Relaxed structures from a DFT study of one V atom on free-standing monolayer 1H-MoS2 with O in place of both S atoms of one column

They can include metastable forms and reference structures, such as a clean host or a free molecule. Learned potentials proposed many of the starting structures, and made any amorphous part.

A slab (Mo27O2S52V, net moment 3 μB), relaxed in r2SCAN+rVV10:
82
Lattice="14.2758 8.2421 0 -14.2758 8.2421 0 0 0 17" pbc="T T F"
O 0 16.222 6.055
V -0.001 0.78 7.244
S -1.552 2.656 7.744
S 1.55 2.656 7.743
S -9.528 5.511 7.784
S -6.352 5.5 7.781
S -3.175 5.478 7.769
S -0.001 5.475 7.763
S 3.173 5.478 7.769
S 6.35 5.5 7.781
S 9.526 5.511 7.784
S -1.588 8.249 7.759
S 1.586 8.249 7.759
S -11.145 8.254 7.805
S -7.949 8.25 7.792
S -4.761 8.252 7.775
S 4.759 8.252 7.775
S 7.947 8.25 7.792
S 11.143 8.254 7.805
S -9.511 10.977 7.785
S -6.344 10.996 7.782
S -3.162 11.023 7.767
S -0.001 11.021 7.752
S 3.16 11.023 7.767
S 6.342 10.996 7.782
S 9.509 10.977 7.785
S -1.553 13.831 7.761
S 1.551 13.832 7.761
Mo -3.165 3.632 9.321
Mo -0.001 3.635 9.325
Mo 3.163 3.632 9.321
Mo -6.344 3.667 9.338
Mo 6.342 3.667 9.338
Mo -11.123 6.433 9.34
Mo -7.937 6.418 9.343
Mo -4.754 6.411 9.326
Mo -1.584 6.404 9.313
Mo 1.582 6.404 9.313
Mo 4.752 6.411 9.326
Mo 7.935 6.418 9.343
Mo 11.121 6.433 9.34
Mo -6.347 9.163 9.337
Mo -3.164 9.177 9.319
Mo -0.001 9.175 9.309
Mo 3.162 9.177 9.319
Mo 6.345 9.163 9.337
Mo -4.752 11.919 9.331
Mo 4.75 11.919 9.331
Mo -1.565 11.957 9.31
Mo 1.563 11.957 9.31
Mo -0.001 14.845 9.269
Mo -12.725 9.104 9.39
Mo 12.723 9.103 9.39
Mo -9.534 9.162 9.358
Mo 9.532 9.162 9.358
O -0.001 0.026 10.439
S -1.559 2.729 10.902
S 1.557 2.729 10.902
S -4.745 2.759 10.896
S 4.743 2.759 10.895
S -6.339 5.503 10.891
S -3.164 5.476 10.871
S -0.001 5.484 10.866
S 3.162 5.476 10.871
S 6.337 5.503 10.891
S -11.124 8.218 10.945
S -7.931 8.247 10.902
S -1.58 8.248 10.866
S 1.578 8.248 10.866
S 7.929 8.247 10.902
S 11.122 8.218 10.945
S -4.744 8.25 10.88
S 4.742 8.25 10.88
S -6.339 10.997 10.89
S -3.144 11.02 10.872
S -0.001 11.02 10.862
S 3.142 11.021 10.872
S 6.337 10.997 10.89
S -4.746 13.742 10.893
S 4.744 13.742 10.893
S -1.514 13.824 10.861
S 1.512 13.824 10.861
